Relaxed structures from a DFT study of an N vacancy near the interface of Si4O5N2 on Si(001)

They can include metastable forms and reference structures, such as a clean host or a free molecule. Learned potentials proposed many of the starting structures, and made any amorphous part.

A periodic cell (H6N21O54Si154, net moment 1 μB), relaxed in HSE06:
235
Lattice="11.5491 0 0 0 11.5491 0 -0.5436 -0.5228 28.8671" pbc="T T T"
O 10.928 7.259 0.155
O 0.386 11.363 0.321
O 3.289 11.366 0.334
Si 10.295 11.414 0.535
Si 9.285 3.794 0.562
Si 4.926 11.298 0.645
Si 2.216 3.626 0.743
Si 5.1 3.449 0.839
Si 4.679 7.389 0.795
Si 9.492 7.432 1.008
Si 2.338 7.571 1.058
Si 1.836 11.373 1.135
Si 9.562 1.782 1.84
O 5.699 8.155 1.815
Si 5.423 5.44 1.939
Si 9.56 9.569 1.976
Si 5.473 1.576 2.096
Si 1.775 5.549 2.072
Si 1.842 1.852 2.242
Si 9.361 5.494 2.213
Si 5.548 9.722 2.313
Si 1.83 9.431 2.381
Si 7.572 1.743 3.261
Si 11.357 1.863 3.424
Si 7.356 5.629 3.385
Si 11.37 5.566 3.442
Si 7.629 9.682 3.414
Si 3.654 5.581 3.497
Si 11.349 9.456 3.524
Si 3.705 1.742 3.626
Si 3.696 9.563 3.745
Si 7.483 3.68 4.717
Si 7.496 7.625 4.701
Si 7.593 -0.035 4.832
Si 11.342 7.504 4.826
Si 11.368 11.452 4.791
Si 3.708 3.705 4.904
Si 11.373 3.71 4.866
Si 3.697 7.516 4.886
Si 3.66 -0.09 5.043
Si 9.396 7.55 6.144
Si 1.681 -0.103 6.245
Si 5.667 -0.112 6.226
Si 9.484 -0.09 6.202
Si 1.752 3.701 6.228
Si 5.644 3.688 6.213
Si 9.402 3.719 6.154
Si 1.729 7.54 6.19
Si 5.643 7.57 6.187
Si 9.415 5.643 7.539
Si 1.709 9.487 7.529
Si 9.438 9.494 7.514
Si 1.729 1.795 7.601
Si 5.627 1.782 7.591
Si 9.453 1.814 7.568
Si 1.744 5.638 7.579
Si 5.648 5.64 7.552
Si 5.62 9.494 7.553
Si 3.68 1.766 8.915
Si 7.536 1.771 8.941
Si 11.367 1.798 8.949
Si 3.697 5.646 8.914
Si 7.532 5.642 8.949
Si 11.351 5.644 8.922
Si 3.647 9.507 8.866
Si 7.536 9.502 8.914
Si 11.357 9.502 8.898
Si 3.657 -0.156 10.277
Si -0.176 -0.144 10.303
Si 7.522 -0.146 10.319
Si -0.173 3.71 10.29
Si 3.684 3.689 10.255
Si 7.521 3.693 10.272
Si -0.174 7.602 10.265
Si 3.658 7.61 10.251
Si 7.531 7.594 10.28
Si 1.771 3.672 11.63
Si 5.596 3.694 11.622
Si 9.437 3.656 11.611
Si 1.744 7.574 11.649
Si 9.464 7.621 11.623
Si 5.58 7.673 11.604
Si 1.76 -0.156 11.68
Si 5.561 -0.149 11.657
Si 9.456 -0.141 11.677
Si 9.482 5.627 12.832
Si 5.534 5.705 12.835
Si 5.559 1.769 13.011
Si 9.441 1.774 13.05
Si 1.754 5.601 12.955
Si 1.744 1.769 13.052
Si 1.797 9.477 13.074
Si 5.612 9.535 13.105
Si 9.447 9.508 13.07
Si 7.513 5.785 14.025
Si -0.214 5.452 14.241
Si 3.694 5.681 14.298
Si -0.186 1.724 14.434
Si 7.477 1.733 14.373
Si 3.671 1.823 14.43
Si -0.157 9.434 14.397
Si 3.708 9.468 14.519
Si 7.552 9.637 14.508
Si 7.326 3.87 15.271
Si -0.13 7.374 15.524
Si 7.525 7.553 15.572
Si 3.609 3.818 15.736
Si -0.193 -0.218 15.806
Si 3.726 -0.091 15.808
Si -0.267 3.629 15.825
Si 3.734 7.477 15.857
Si 7.612 -0.002 16.052
Si 9.059 3.867 16.736
Si 5.622 4.454 16.784
Si 9.476 7.083 16.762
Si 5.779 6.804 16.934
Si 1.688 6.883 16.913
Si 1.74 0.198 17.016
H 1.726 1.698 17.018
Si 1.701 4.378 17.055
Si 5.566 -0.028 17.306
N 9.276 5.433 17.406
Si 9.672 -0.026 17.478
O 8.292 2.762 17.759
O 1.389 7.844 18.218
O 5.351 10.129 18.209
O 6.036 3.956 18.329
N 5.636 1.357 18.421
N 9.744 7.639 18.4
O 9.46 10.237 18.445
O 1.974 3.718 18.544
O 6.279 6.989 18.492
O 10.226 1.114 18.555
Si 6.894 2.603 18.592
Si 9.679 6.016 18.94
Si 1.836 -0.042 19.351
Si 9.372 8.943 19.407
O 11.11 5.457 19.452
N 3.55 -0.09 19.61
O 3.414 8.68 19.568
Si 4.42 9.956 19.551
Si 1.809 8.379 19.675
Si 4.53 1.334 19.782
N 1.037 1.495 19.947
Si 7.124 7.077 19.874
Si 1.91 3.049 20.022
N 7.789 8.677 20.013
N 1.185 9.995 20.04
Si 10.864 1.317 20.051
O 7.402 2.313 20.092
N 8.464 5.935 20.119
N 3.47 2.53 20.572
O 1.346 7.11 20.666
O 10.368 9.027 20.737
O 7.553 -0.298 20.831
Si 0.427 5.717 20.802
O 5.405 9.722 20.811
O 10.622 -0.012 20.927
O 10.148 2.481 20.931
H 6.125 6.853 20.922
O 1.304 4.307 20.96
Si 7.006 9.749 21.074
Si 7.04 1.194 21.227
Si -0.1 10.179 21.171
N 5.36 1.171 21.328
Si 8.994 5.656 21.722
N 10.726 5.903 22.008
H 2.89 0.516 22.076
Si 3.872 1.603 22.062
O 8.635 4.162 22.221
Si 9.244 2.673 22.286
O 7.972 1.672 22.457
O 8.067 6.689 22.56
O 7.297 9.265 22.605
O 0.537 10.313 22.668
Si 7.211 7.818 23.325
O 5.623 7.439 23.392
O 3.966 1.998 23.646
O 10.136 2.446 23.607
H 1.179 4.713 23.692
Si 10.932 6.195 23.692
O 10.788 7.772 24.07
Si 0.993 10.852 24.151
O 2.497 -0.096 24.345
H 7.048 4.426 24.321
N 0.82 5.465 24.262
O 9.632 5.562 24.443
O 3.225 8.09 24.375
O 0.028 0.517 24.587
Si 4.702 7.509 24.719
Si 3.586 0.975 24.891
N 7.82 7.753 24.927
Si 10.482 1.636 24.959
N 7.114 4.963 25.173
N 0.882 9.475 25.158
Si 8.382 6.1 25.316
O 4.881 0.183 25.435
O 4.613 6.021 25.398
Si 10.903 8.748 25.366
O 9.78 9.898 25.487
O 9.206 0.898 25.631
Si 2.189 8.474 25.583
Si 1.295 5.525 25.912
N 5.365 8.577 25.883
O -0.489 2.703 26.017
O 3.041 1.905 26.111
Si 7.044 8.81 26.065
N 7.255 10.53 26.068
Si 5.752 5.145 26.177
O 1.772 7.033 26.192
O 2.448 4.437 26.26
Si 8.885 11 26.285
Si 5.876 -0.155 26.692
N 5.088 3.664 26.747
O 10.884 7.876 26.717
Si 3.409 3.3 26.844
O 2.95 9.26 26.757
N 8.862 6.142 26.941
N -0.015 5.212 26.985
Si 4.448 8.972 27.275
O 6.346 1.248 27.353
Si -0.383 3.572 27.372
Si 10.456 6.478 27.423
O 6.295 5.941 27.503
O 7.432 8.334 27.571
N 5.078 10.449 27.927
O 9.202 11.008 27.875
Si 6.003 2.727 27.951
Si 7.633 6.758 27.972
O 0.765 2.882 28.264
O 9.865 3.526 28.293
O 4.383 7.709 28.277
O 3.159 3.12 28.539
O 7.395 3.341 28.494
H 1.326 7.249 28.543

A periodic cell (H6N21O54Si154, net moment 1 μB), relaxed in HSE06:
235
Lattice="11.5491 0 0 0 11.5491 0 -0.5436 -0.5228 28.8671" pbc="T T T"
O 10.921 7.25 0.134
O 3.285 11.339 0.369
O 0.381 11.35 0.353
Si 9.286 3.768 0.549
O 5.119 6.005 0.592
Si 10.289 11.403 0.566
Si 4.564 7.523 0.668
Si 4.928 11.253 0.659
Si 4.806 3.286 0.821
Si 2.358 3.58 0.882
Si 9.485 7.419 0.984
Si 2.272 7.569 1.061
Si 1.831 11.354 1.167
O 5.558 8.058 1.838
Si 9.536 1.763 1.86
Si 5.403 5.186 2.029
Si 9.555 9.541 1.982
Si 5.454 1.5 2.119
Si 1.818 5.54 2.141
Si 9.378 5.474 2.192
Si 1.795 1.81 2.314
Si 5.526 9.644 2.304
Si 1.812 9.413 2.409
Si 7.547 1.707 3.272
Si 7.372 5.556 3.378
Si 7.61 9.62 3.401
Si 11.312 1.833 3.466
Si 11.375 5.535 3.451
Si 11.331 9.431 3.542
Si 3.667 5.577 3.58
Si 3.691 1.704 3.661
Si 3.688 9.549 3.762
Si 7.485 3.632 4.74
Si 7.485 7.566 4.691
Si 7.565 -0.088 4.82
Si 11.34 7.474 4.834
Si 11.341 11.42 4.814
Si 3.697 3.669 4.942
Si 11.361 3.688 4.891
Si 3.7 7.519 4.925
Si 3.639 11.429 5.076
Si 9.386 7.51 6.143
Si 5.643 3.659 6.234
Si 9.394 3.688 6.18
Si 1.721 7.518 6.208
Si 5.651 7.544 6.206
Si 5.656 11.406 6.238
Si 9.452 11.424 6.208
Si 1.738 3.672 6.253
Si 1.657 11.419 6.267
Si 1.697 9.462 7.548
Si 9.425 9.459 7.517
Si 1.716 1.767 7.622
Si 5.626 1.751 7.604
Si 9.442 1.778 7.58
Si 1.738 5.615 7.595
Si 5.644 5.614 7.567
Si 9.406 5.616 7.554
Si 5.621 9.469 7.569
Si 3.675 1.742 8.924
Si 3.693 5.625 8.926
Si 11.344 5.623 8.934
Si 3.643 9.484 8.874
Si 7.534 9.479 8.928
Si 11.343 9.477 8.907
Si 7.532 1.747 8.956
Si 11.356 1.769 8.963
Si 7.526 5.622 8.964
Si -0.182 -0.169 10.315
Si 3.656 -0.178 10.285
Si 7.523 -0.168 10.331
Si -0.18 3.687 10.296
Si 3.682 3.667 10.262
Si 7.518 3.672 10.282
Si -0.181 7.581 10.276
Si 3.654 7.591 10.26
Si 7.527 7.575 10.293
Si 9.434 3.64 11.619
Si 1.768 3.655 11.633
Si 5.594 3.677 11.628
Si 9.461 7.606 11.634
Si 5.576 7.659 11.613
Si 1.759 -0.175 11.686
Si 5.56 -0.166 11.664
Si 9.455 -0.158 11.689
Si 1.741 7.56 11.656
Si 9.481 5.612 12.838
Si 5.532 5.689 12.837
Si 5.561 1.754 13.014
Si 1.755 5.585 12.956
Si 1.745 1.754 13.055
Si 9.443 1.76 13.056
Si 1.797 9.463 13.082
Si 5.613 9.522 13.113
Si 9.448 9.494 13.08
Si 7.511 5.776 14.025
Si -0.212 5.443 14.241
Si 3.695 5.668 14.298
Si -0.183 1.716 14.435
Si 7.479 1.723 14.376
Si 3.673 1.812 14.431
Si -0.156 9.429 14.407
Si 3.71 9.458 14.523
Si 7.555 9.629 14.514
Si 7.328 3.862 15.269
Si -0.125 7.365 15.523
Si 7.527 7.544 15.572
Si 3.614 3.808 15.738
Si -0.186 -0.218 15.813
Si 3.734 -0.099 15.809
Si -0.261 3.623 15.822
Si 3.739 7.466 15.854
Si 7.626 -0.008 16.054
Si 9.068 3.865 16.728
Si 5.628 4.448 16.785
Si 9.48 7.076 16.758
Si 5.782 6.798 16.935
Si 1.694 6.876 16.909
Si 1.75 0.201 17.014
H 1.737 1.7 17.006
Si 1.705 4.375 17.051
Si 5.581 -0.032 17.299
N 9.279 5.428 17.402
Si 9.684 -0.017 17.489
O 8.304 2.756 17.745
O 1.404 7.846 18.209
O 5.367 10.127 18.203
O 6.051 3.955 18.328
N 5.656 1.358 18.404
N 9.75 7.635 18.393
O 9.48 10.237 18.442
O 1.975 3.716 18.538
O 6.281 6.991 18.49
O 10.229 1.125 18.57
Si 6.911 2.603 18.585
Si 9.682 6.013 18.936
Si 1.849 -0.038 19.347
O 11.116 5.454 19.443
Si 9.385 8.941 19.4
Si 4.436 9.959 19.546
N 3.566 -0.086 19.594
O 3.43 8.682 19.564
Si 1.824 8.382 19.666
Si 4.548 1.338 19.762
N 1.048 1.496 19.95
Si 7.129 7.083 19.871
Si 1.92 3.051 20.018
N 7.8 8.682 20.002
N 1.198 9.996 20.026
Si 10.874 1.32 20.067
O 7.43 2.323 20.083
N 8.465 5.935 20.114
N 3.486 2.534 20.549
O 1.359 7.112 20.652
O 10.386 9.019 20.724
O 7.577 -0.283 20.812
Si 0.434 5.723 20.791
O 5.423 9.735 20.804
O 10.627 -0.02 20.919
H 6.13 6.865 20.92
O 10.181 2.477 20.978
O 1.314 4.313 20.952
Si 7.026 9.765 21.061
Si 7.066 1.207 21.22
Si -0.087 10.175 21.157
N 5.384 1.181 21.302
Si 8.998 5.667 21.718
H 2.917 0.516 22.048
Si 3.895 1.606 22.034
N 10.73 5.928 21.989
O 8.651 4.173 22.229
Si 9.266 2.686 22.325
O 7.993 1.68 22.459
O 8.074 6.71 22.551
O 7.333 9.295 22.591
O 0.56 10.318 22.645
Si 7.226 7.849 23.313
O 5.633 7.497 23.359
O 3.998 2.004 23.608
O 10.131 2.494 23.676
H 1.23 4.85 23.664
Si 10.928 6.259 23.666
O 10.741 7.837 24.021
Si 1.006 10.866 24.126
N 0.823 5.569 24.246
O 2.517 -0.095 24.309
H 7.092 4.431 24.284
O 3.223 8.12 24.35
O 9.649 5.604 24.429
O 0.038 0.53 24.551
Si 4.711 7.56 24.686
Si 3.599 0.991 24.853
N 7.823 7.791 24.92
Si 10.534 1.661 25.003
N 7.126 5 25.116
N 0.868 9.489 25.13
Si 8.388 6.131 25.294
Si 10.888 8.772 25.345
O 4.898 0.22 25.423
O 4.632 6.072 25.351
O 9.777 9.924 25.518
Si 2.185 8.506 25.555
O 9.259 0.936 25.694
N 5.372 8.65 25.841
Si 1.316 5.573 25.891
O 3.028 1.942 26.027
O -0.359 2.662 26.089
O 2.486 4.484 26.104
Si 5.766 5.185 26.122
Si 7.053 8.865 26.052
N 7.263 10.593 26.084
O 1.803 7.078 26.218
Si 8.897 11.036 26.318
Si 5.882 -0.08 26.698
N 5.111 3.712 26.705
O 10.893 7.856 26.67
O 2.941 9.371 26.677
Si 3.405 3.338 26.789
N 8.873 6.144 26.922
N 0.023 5.21 26.991
Si 4.434 9.092 27.198
O 6.311 1.317 27.389
Si -0.258 3.56 27.434
O 6.313 6.025 27.408
Si 10.469 6.467 27.399
O 7.463 8.378 27.551
Si 7.643 6.794 27.932
N 5.068 10.52 27.916
O 9.198 11.016 27.91
Si 5.902 2.79 27.978
O 4.352 7.866 28.227
O 1.003 2.996 28.303
O 9.952 3.417 28.329
O 7.316 3.355 28.589
H 1.2 7.239 28.569

A periodic cell (H6N21O54Si154, charge -1), relaxed in HSE06:
235
Lattice="11.5491 0 0 0 11.5491 0 -0.5436 -0.5228 28.8671" pbc="T T T"
O 10.982 7.202 0.106
O 0.412 11.357 0.361
O 3.321 11.376 0.402
Si 9.219 3.775 0.496
Si 2.45 3.69 0.583
Si 10.326 11.423 0.577
Si 4.954 11.29 0.702
Si 4.715 7.343 0.826
Si 4.881 3.344 0.975
Si 9.563 7.406 0.984
Si 2.376 7.538 1.099
Si 1.859 11.415 1.196
O 5.738 8.114 1.845
Si 9.599 1.794 1.852
Si 5.457 5.366 1.95
Si 9.611 9.541 1.978
Si 1.869 5.486 2.083
Si 5.568 1.537 2.174
Si 1.879 1.936 2.214
Si 9.41 5.46 2.178
Si 5.582 9.683 2.329
Si 1.867 9.428 2.382
Si 7.643 1.709 3.306
Si 11.416 1.849 3.422
Si 11.432 5.512 3.412
Si 7.403 5.594 3.364
Si 7.672 9.646 3.416
Si 3.713 5.566 3.533
Si 11.392 9.43 3.531
Si 3.725 1.713 3.629
Si 3.725 9.542 3.76
Si 7.529 3.662 4.729
Si 7.533 7.585 4.692
Si 7.643 -0.076 4.848
Si 11.38 7.458 4.803
Si 11.394 11.436 4.786
Si 3.747 3.674 4.918
Si 11.404 3.684 4.873
Si 3.732 7.499 4.903
Si 3.684 11.441 5.052
Si 9.435 7.516 6.134
Si 1.784 3.683 6.232
Si 5.682 3.67 6.222
Si 9.438 3.701 6.167
Si 1.754 7.514 6.19
Si 5.682 7.55 6.192
Si 1.702 11.424 6.248
Si 5.697 11.417 6.225
Si 9.525 11.428 6.217
Si 9.444 5.623 7.548
Si 1.728 9.464 7.53
Si 9.472 9.46 7.516
Si 1.752 1.776 7.603
Si 5.659 1.761 7.593
Si 9.481 1.791 7.574
Si 1.769 5.618 7.586
Si 5.676 5.622 7.559
Si 5.651 9.476 7.557
Si 3.704 1.749 8.913
Si 7.564 1.752 8.947
Si 3.722 5.632 8.919
Si 11.377 5.629 8.931
Si -0.167 9.479 8.906
Si 3.67 9.488 8.863
Si 7.566 9.483 8.916
Si -0.157 1.781 8.954
Si 7.558 5.629 8.957
Si -0.158 -0.16 10.306
Si 3.674 -0.172 10.275
Si 7.545 -0.164 10.323
Si -0.156 3.693 10.294
Si 3.702 3.673 10.256
Si 7.541 3.677 10.275
Si -0.155 7.586 10.276
Si 3.676 7.597 10.255
Si 7.55 7.58 10.288
Si 9.454 3.643 11.615
Si 1.788 3.66 11.632
Si 5.614 3.68 11.623
Si 9.48 7.612 11.633
Si 5.596 7.663 11.61
Si 1.777 -0.167 11.682
Si 5.577 -0.162 11.654
Si 9.475 -0.152 11.683
Si 1.762 7.564 11.657
Si 9.494 5.614 12.835
Si 5.545 5.692 12.835
Si 5.569 1.756 13.01
Si 1.765 5.589 12.957
Si 1.754 1.759 13.056
Si 9.453 1.764 13.055
Si 1.807 9.47 13.081
Si 5.622 9.529 13.109
Si 9.458 9.502 13.079
Si 7.523 5.776 14.025
Si -0.205 5.444 14.245
Si 3.703 5.67 14.296
Si -0.178 1.72 14.441
Si 7.484 1.723 14.374
Si 3.68 1.817 14.431
Si -0.148 9.433 14.409
Si 3.716 9.468 14.521
Si 7.559 9.639 14.513
Si 7.325 3.861 15.268
Si -0.129 7.367 15.526
Si 7.526 7.551 15.564
Si 3.611 3.813 15.741
Si -0.191 -0.216 15.819
Si 3.729 -0.091 15.815
Si -0.265 3.626 15.834
Si 3.735 7.472 15.846
Si 7.613 0 16.066
Si 9.053 3.863 16.736
Si 5.623 4.455 16.782
Si 9.471 7.083 16.759
Si 5.774 6.807 16.92
Si 1.691 6.879 16.908
Si 1.743 0.208 17.021
H 1.732 1.707 17.012
Si 1.704 4.375 17.064
Si 5.561 -0.017 17.32
N 9.252 5.434 17.395
Si 9.669 -0.021 17.493
O 8.285 2.764 17.767
O 1.396 7.86 18.199
O 5.34 10.14 18.219
O 6.034 3.966 18.331
N 5.625 1.368 18.434
N 9.724 7.635 18.402
O 9.458 10.233 18.446
O 6.254 7.017 18.478
O 10.211 1.113 18.583
Si 6.886 2.612 18.602
O 1.979 3.72 18.555
Si 9.639 6.011 18.934
Si 1.827 -0.03 19.356
O 11.076 5.444 19.427
Si 9.363 8.942 19.411
N 3.54 -0.078 19.621
O 3.405 8.69 19.576
Si 4.41 9.967 19.562
Si 1.798 8.389 19.663
Si 4.517 1.348 19.802
Si 7.09 7.094 19.866
N 1.024 1.503 19.956
Si 1.895 3.059 20.039
N 7.776 8.687 20.013
N 1.17 10.002 20.023
Si 10.853 1.317 20.081
O 7.392 2.33 20.103
N 8.408 5.929 20.098
N 3.452 2.538 20.596
O 1.317 7.117 20.638
O 10.364 9.028 20.733
O 7.544 -0.28 20.825
Si 0.382 5.734 20.78
O 5.398 9.736 20.817
H 6.078 6.88 20.903
O 10.623 -0.015 20.954
O 10.144 2.477 20.969
O 1.264 4.325 20.954
Si 7.001 9.765 21.078
Si 7.033 1.209 21.239
Si -0.097 10.171 21.177
N 5.352 1.185 21.34
Si 8.936 5.671 21.707
N 10.657 5.972 21.946
H 2.89 0.511 22.09
Si 3.865 1.605 22.091
O 8.618 4.172 22.218
Si 9.235 2.686 22.323
O 7.963 1.681 22.47
O 8.003 6.71 22.533
O 7.3 9.293 22.607
O 0.577 10.28 22.655
Si 7.185 7.848 23.335
O 5.594 7.501 23.398
H 1.14 4.925 23.55
Si 10.85 6.323 23.62
O 3.965 1.991 23.669
O 10.108 2.472 23.658
O 10.665 7.898 23.986
N 0.742 5.635 24.148
Si 0.99 10.831 24.153
H 7.031 4.44 24.323
O 2.465 -0.069 24.376
O 9.592 5.636 24.387
O 3.218 8.118 24.404
O -0.038 0.462 24.524
Si 4.698 7.548 24.747
Si 3.56 0.998 24.939
N 7.79 7.782 24.935
Si 10.484 1.614 24.982
N 7.107 4.98 25.17
N 0.871 9.454 25.163
Si 8.361 6.126 25.31
O 4.645 6.069 25.423
Si 10.872 8.76 25.355
O 4.838 0.168 25.47
O 2.468 4.421 25.628
Si 2.171 8.445 25.622
O 9.76 9.9 25.572
O 9.196 0.905 25.662
Si 1.278 5.508 25.772
N 5.353 8.612 25.918
O 3.036 1.948 26.142
O -0.393 2.6 26.054
Si 7.031 8.841 26.095
N 7.233 10.566 26.125
Si 5.759 5.16 26.199
O 1.788 6.983 26.196
Si 8.866 11.022 26.345
O 10.913 7.786 26.63
Si 5.827 -0.137 26.744
Si 3.305 3.485 26.654
N 5.032 3.712 26.732
O 2.922 9.22 26.813
N 0.025 5.117 26.928
N 8.882 6.137 26.918
Si 4.433 8.959 27.323
O 6.21 1.28 27.421
Si -0.387 3.489 27.416
Si 10.499 6.4 27.374
O 6.332 5.948 27.517
O 7.463 8.338 27.579
O 9.203 11.038 27.927
Si 5.791 2.753 28.022
Si 7.675 6.76 27.97
N 5.065 10.432 27.971
O 9.706 3.497 28.123
O 2.676 3.871 28.076
O 4.408 7.684 28.311
O 0.561 2.779 28.504
O 7.211 3.317 28.622
H 1.376 7.194 28.575
